Relaxed structures from a DFT study of P substituting for W at the (114)[1-10] symmetric tilt grain boundary in C11b WSi2

They can include metastable forms and reference structures, such as a clean host or a free molecule. Learned potentials proposed many of the starting structures, and made any amorphous part.

A slab (PSi96W47), relaxed in r2SCAN with the first 24 atoms held:
144
Lattice="6.8128 -5.9878 0 6.8128 5.9878 0 0 0 37.21" pbc="T T F"
Si 1.984 0.124 16.901
Si 6.526 0.124 16.901
Si 11.068 0.124 16.901
Si 6.538 -2.527 17.208
Si 4.267 3.461 17.208
Si 8.809 3.461 17.208
W 6.48 -5.102 17.763
W 4.209 0.886 17.763
W 8.751 0.886 17.763
Si 4.564 -1.54 18.155
Si 9.106 -1.54 18.155
Si 6.835 4.448 18.155
Si 7.688 -3.392 19.041
Si 5.416 2.596 19.041
Si 9.958 2.596 19.041
W 2.389 -0.975 19.374
W 6.931 -0.975 19.374
W 11.473 -0.975 19.374
Si 2.749 1.519 19.88
Si 7.291 1.519 19.88
Si 11.833 1.519 19.88
Si 4.812 -1.76 20.519
Si 9.355 -1.76 20.519
Si 7.083 4.228 20.519
Si 6.553 -5.511 6.497
Si 4.282 0.476 6.497
Si 8.824 0.476 6.497
W 2.01 0.801 7.522
W 6.552 0.801 7.522
W 11.094 0.801 7.522
Si 1.99 -1.67 7.927
Si 6.531 -1.67 7.927
Si 11.073 -1.67 7.927
Si 6.546 -4.018 8.268
Si 4.275 1.97 8.268
Si 8.817 1.97 8.268
W 4.269 -0.77 8.923
W 8.811 -0.77 8.923
W 6.54 5.218 8.923
Si 4.272 -3.314 9.294
Si 8.813 -3.314 9.294
Si 6.543 2.674 9.294
Si 1.999 0.068 9.887
Si 6.541 0.069 9.887
Si 11.083 0.069 9.887
W 6.542 -2.485 10.414
W 4.271 3.503 10.414
W 8.813 3.503 10.414
Si 6.541 -5.044 10.833
Si 4.27 0.944 10.833
Si 8.812 0.944 10.833
Si 4.27 -1.641 11.351
Si 8.812 -1.641 11.351
Si 6.541 4.347 11.351
W 8.813 -4.192 11.864
W 6.542 1.796 11.864
W 11.084 1.796 11.864
Si 1.999 -0.769 12.36
Si 6.541 -0.769 12.36
Si 11.083 -0.769 12.36
Si 6.542 -3.347 12.845
Si 4.271 2.641 12.845
Si 8.812 2.641 12.845
W 4.27 0.079 13.333
W 8.812 0.079 13.333
W 13.354 0.079 13.333
Si 4.269 -2.494 13.858
Si 8.811 -2.494 13.858
Si 6.54 3.494 13.858
Si 2 0.923 14.329
Si 6.542 0.923 14.329
Si 11.084 0.923 14.329
W 1.998 -1.629 14.841
W 6.54 -1.629 14.841
W 11.082 -1.629 14.841
Si 6.549 -4.224 15.323
Si 4.278 1.764 15.323
Si 8.82 1.764 15.323
Si 4.258 -0.766 15.773
Si 8.8 -0.766 15.773
Si 6.529 5.222 15.773
W 4.295 -3.345 16.299
W 8.837 -3.346 16.299
W 6.566 2.642 16.299
W 7.213 -5.218 20.924
W 4.94 0.769 20.929
W 9.48 0.768 20.923
Si 7.104 -2.659 21.409
Si 4.833 3.328 21.405
Si 9.374 3.328 21.403
Si 2.627 -0.077 21.878
Si 7.165 -0.078 21.88
Si 11.709 -0.075 21.878
W 4.872 -3.502 22.369
W 9.413 -3.503 22.372
W 7.141 2.483 22.372
Si 4.89 -0.914 22.927
Si 9.43 -0.914 22.916
Si 7.157 5.076 22.917
Si 7.146 -4.353 23.363
Si 4.875 1.633 23.368
Si 9.419 1.634 23.356
W 2.621 -1.786 23.852
W 7.162 -1.782 23.872
W 4.89 4.199 23.854
Si 2.607 0.774 24.377
Si 7.157 0.771 24.376
Si 11.694 0.78 24.376
Si 9.429 -2.641 24.844
Si 7.159 3.351 24.842
Si 4.892 -2.627 24.855
W 0.337 -0.061 25.343
W 9.425 -0.066 25.343
W 4.885 -0.066 25.389
Si 9.434 2.493 25.833
Si 7.164 -3.499 25.865
Si 4.888 2.501 25.857
Si 2.598 -0.912 26.365
Si 7.166 -0.905 26.403
Si 11.692 -0.907 26.354
W 2.628 1.64 26.809
W 7.167 1.644 26.816
W 11.714 1.659 26.8
Si 4.833 -1.806 27.34
Si 9.406 -1.795 27.306
Si 7.125 4.207 27.306
Si 7.143 -5.158 27.929
Si 9.505 0.824 27.867
Si 4.908 0.884 27.885
W 9.371 3.365 28.233
W 7.134 -2.615 28.322
W 4.842 3.386 28.273
Si 2.46 0.07 28.895
Si 11.786 0.085 28.921
Si 7.458 0.179 29.049
Si 4.725 -3.471 29.31
Si 9.413 -3.529 29.317
Si 6.987 2.472 29.305
W 9.598 -1.024 29.65
P 5.515 -0.929 29.652
W 7.155 4.895 29.681
Si 2.721 -1.561 30.547
Si 7.492 -1.703 30.736
Si 11.769 -1.266 30.828

A slab (PSi96W47), relaxed in r2SCAN with the first 24 atoms held:
144
Lattice="6.8128 -5.9878 0 6.8128 5.9878 0 0 0 37.21" pbc="T T F"
Si 1.984 0.124 16.901
Si 6.526 0.124 16.901
Si 11.068 0.124 16.901
Si 6.538 -2.527 17.208
Si 4.267 3.461 17.208
Si 8.809 3.461 17.208
W 6.48 -5.102 17.763
W 4.209 0.886 17.763
W 8.751 0.886 17.763
Si 4.564 -1.54 18.155
Si 9.106 -1.54 18.155
Si 6.835 4.448 18.155
Si 7.688 -3.392 19.041
Si 5.416 2.596 19.041
Si 9.958 2.596 19.041
W 2.389 -0.975 19.374
W 6.931 -0.975 19.374
W 11.473 -0.975 19.374
Si 2.749 1.519 19.88
Si 7.291 1.519 19.88
Si 11.833 1.519 19.88
Si 4.812 -1.76 20.519
Si 9.355 -1.76 20.519
Si 7.083 4.228 20.519
Si 6.553 -5.511 6.497
Si 4.282 0.477 6.497
Si 8.824 0.476 6.497
W 2.011 0.801 7.522
W 6.553 0.801 7.522
W 11.095 0.801 7.522
Si 1.989 -1.67 7.927
Si 6.531 -1.67 7.927
Si 11.073 -1.67 7.927
Si 6.546 -4.018 8.268
Si 4.275 1.97 8.268
Si 8.817 1.97 8.268
W 4.268 -0.77 8.923
W 8.81 -0.77 8.923
W 6.539 5.218 8.923
Si 4.272 -3.314 9.294
Si 8.814 -3.314 9.294
Si 6.543 2.674 9.294
Si 1.999 0.069 9.887
Si 6.541 0.069 9.887
Si 11.083 0.069 9.887
W 6.542 -2.485 10.414
W 4.271 3.503 10.414
W 8.813 3.503 10.414
Si 6.541 -5.044 10.833
Si 4.27 0.944 10.833
Si 8.812 0.944 10.833
Si 4.27 -1.641 11.351
Si 8.812 -1.641 11.351
Si 6.541 4.347 11.351
W 8.813 -4.191 11.864
W 6.542 1.796 11.864
W 11.084 1.796 11.864
Si 1.999 -0.769 12.36
Si 6.541 -0.769 12.36
Si 11.083 -0.769 12.36
Si 6.542 -3.347 12.845
Si 4.271 2.641 12.845
Si 8.812 2.641 12.845
W 4.27 0.079 13.333
W 8.812 0.079 13.333
W 13.354 0.079 13.333
Si 4.269 -2.494 13.858
Si 8.811 -2.494 13.858
Si 6.54 3.494 13.858
Si 2 0.923 14.329
Si 6.542 0.923 14.329
Si 11.084 0.923 14.329
W 1.998 -1.629 14.841
W 6.54 -1.629 14.841
W 11.082 -1.629 14.841
Si 6.549 -4.224 15.323
Si 4.278 1.764 15.323
Si 8.82 1.764 15.323
Si 4.258 -0.766 15.773
Si 8.8 -0.766 15.773
Si 6.529 5.222 15.773
W 4.295 -3.345 16.299
W 8.837 -3.346 16.299
W 6.566 2.642 16.299
W 7.212 -5.218 20.925
W 4.941 0.769 20.928
W 9.48 0.769 20.924
Si 7.104 -2.66 21.408
Si 4.834 3.328 21.405
Si 9.373 3.328 21.402
Si 2.627 -0.076 21.878
Si 7.166 -0.077 21.881
Si 11.709 -0.076 21.877
W 4.872 -3.501 22.372
W 9.413 -3.501 22.374
W 7.141 2.483 22.373
Si 4.89 -0.913 22.923
Si 9.43 -0.915 22.916
Si 7.157 5.076 22.917
Si 7.148 -4.352 23.363
Si 4.877 1.634 23.366
Si 9.418 1.632 23.356
W 2.621 -1.787 23.851
W 7.164 -1.783 23.875
W 4.89 4.202 23.857
Si 2.607 0.773 24.375
Si 7.159 0.776 24.382
Si 11.694 0.776 24.375
Si 4.892 -2.63 24.847
Si 9.431 -2.644 24.848
Si 7.159 3.351 24.843
W 0.336 -0.056 25.343
W 9.43 -0.069 25.346
W 4.884 -0.065 25.376
Si 9.428 2.491 25.831
Si 7.166 -3.5 25.867
Si 4.894 2.505 25.856
Si 2.597 -0.908 26.36
Si 7.167 -0.906 26.398
Si 11.695 -0.91 26.355
W 2.641 1.635 26.826
W 7.167 1.64 26.815
W 11.706 1.66 26.818
Si 4.83 -1.812 27.296
Si 9.409 -1.798 27.319
Si 7.132 4.223 27.31
Si 7.14 -5.139 27.937
Si 9.504 0.801 27.851
Si 4.927 0.897 27.866
W 9.368 3.365 28.207
W 7.114 -2.609 28.319
W 4.873 3.393 28.277
Si 2.453 0.026 28.91
Si 11.761 0.054 28.923
Si 7.509 0.293 29.123
Si 4.801 -3.541 29.338
Si 9.436 -3.537 29.305
Si 7.032 2.541 29.335
P 5.521 -0.887 29.546
W 9.561 -1.048 29.673
W 7.161 4.954 29.678
Si 3.386 -1.671 30.444
Si 7.413 -1.656 30.751
Si 11.765 -1.327 30.807

A slab (PSi96W47), relaxed in r2SCAN with the first 24 atoms held:
144
Lattice="6.8128 -5.9878 0 6.8128 5.9878 0 0 0 37.21" pbc="T T F"
Si 1.984 0.124 16.901
Si 6.526 0.124 16.901
Si 11.068 0.124 16.901
Si 6.538 -2.527 17.208
Si 4.267 3.461 17.208
Si 8.809 3.461 17.208
W 6.48 -5.102 17.763
W 4.209 0.886 17.763
W 8.751 0.886 17.763
Si 4.564 -1.54 18.155
Si 9.106 -1.54 18.155
Si 6.835 4.448 18.155
Si 7.688 -3.392 19.041
Si 5.416 2.596 19.041
Si 9.958 2.596 19.041
W 2.389 -0.975 19.374
W 6.931 -0.975 19.374
W 11.473 -0.975 19.374
Si 2.749 1.519 19.88
Si 7.291 1.519 19.88
Si 11.833 1.519 19.88
Si 4.812 -1.76 20.519
Si 9.355 -1.76 20.519
Si 7.083 4.228 20.519
Si 4.189 0.551 6.394
Si 6.48 -5.425 6.489
Si 8.763 0.407 6.506
P 5.129 -1.507 6.587
W 1.931 0.842 7.523
W 6.492 0.814 7.504
W 11.027 0.784 7.523
Si 11.206 -1.697 7.912
Si 1.989 -1.62 7.899
Si 6.82 -1.675 7.954
Si 8.78 2.034 8.176
Si 4.254 1.945 8.279
Si 6.507 -4.176 8.443
W 4.278 -0.784 8.903
W 8.873 -0.775 8.929
W 6.548 5.241 8.952
Si 4.233 -3.317 9.3
Si 8.834 -3.3 9.292
Si 6.533 2.668 9.289
Si 2.027 0.075 9.89
Si 6.554 0.088 9.858
Si 11.101 0.068 9.902
W 6.537 -2.483 10.384
W 4.273 3.513 10.419
W 8.807 3.511 10.404
Si 4.278 0.952 10.832
Si 8.81 0.95 10.831
Si 6.546 -5.049 10.87
Si 4.26 -1.639 11.352
Si 8.814 -1.64 11.355
Si 6.543 4.347 11.358
W 8.814 -4.189 11.871
W 6.539 1.793 11.859
W 11.083 1.802 11.86
Si 1.998 -0.767 12.361
Si 6.541 -0.765 12.352
Si 11.08 -0.771 12.367
Si 6.541 -3.347 12.849
Si 4.271 2.64 12.847
Si 8.811 2.644 12.838
W 4.272 0.079 13.331
W 8.813 0.081 13.33
W 13.352 0.08 13.341
Si 4.268 -2.493 13.856
Si 8.81 -2.494 13.859
Si 6.54 3.492 13.86
Si 2.003 0.925 14.331
Si 6.543 0.923 14.327
Si 11.083 0.924 14.332
W 1.998 -1.629 14.839
W 6.539 -1.628 14.836
W 11.081 -1.628 14.84
Si 6.548 -4.223 15.324
Si 4.279 1.763 15.323
Si 8.819 1.765 15.322
Si 4.258 -0.766 15.773
Si 8.799 -0.766 15.774
Si 6.529 5.222 15.775
W 4.295 -3.344 16.298
W 8.837 -3.345 16.3
W 6.566 2.641 16.297
W 7.214 -5.219 20.92
W 4.94 0.768 20.922
W 9.481 0.768 20.92
Si 7.103 -2.66 21.409
Si 4.834 3.327 21.406
Si 9.377 3.327 21.409
Si 2.628 -0.079 21.88
Si 7.163 -0.079 21.88
Si 11.708 -0.076 21.881
W 4.872 -3.506 22.365
W 9.415 -3.504 22.367
W 7.141 2.484 22.367
Si 4.889 -0.918 22.932
Si 9.43 -0.914 22.919
Si 7.16 5.074 22.918
Si 7.146 -4.355 23.363
Si 4.877 1.63 23.367
Si 9.422 1.633 23.363
W 2.623 -1.788 23.856
W 7.159 -1.787 23.858
W 4.891 4.198 23.855
Si 2.604 0.77 24.369
Si 7.163 0.77 24.369
Si 11.696 0.777 24.378
Si 9.426 -2.638 24.843
Si 7.16 3.35 24.843
Si 4.887 -2.628 24.879
W 0.351 -0.07 25.341
W 9.422 -0.07 25.341
W 4.886 -0.064 25.375
Si 7.147 -3.499 25.862
Si 4.887 2.489 25.865
Si 9.439 2.488 25.861
Si 2.62 -0.914 26.387
Si 7.152 -0.914 26.388
Si 11.699 -0.904 26.367
W 2.608 1.649 26.793
W 7.166 1.649 26.794
W 11.701 1.627 26.784
Si 9.431 -1.79 27.304
Si 7.157 4.197 27.304
Si 4.887 -1.79 27.398
Si 7.141 -5.184 27.929
Si 9.447 0.805 27.932
Si 4.886 0.861 27.931
W 7.156 -2.624 28.297
W 4.888 3.383 28.275
W 9.432 3.363 28.294
Si 2.561 0.049 28.889
Si 7.214 0.047 28.89
Si 11.702 0.187 28.974
Si 9.528 -3.56 29.256
Si 4.887 -3.365 29.28
Si 7.066 2.427 29.255
W 9.461 -1.092 29.665
W 7.128 4.894 29.666
Si 2.584 -1.507 30.64
Si 7.197 -1.509 30.643
Si 11.701 -1.329 30.733
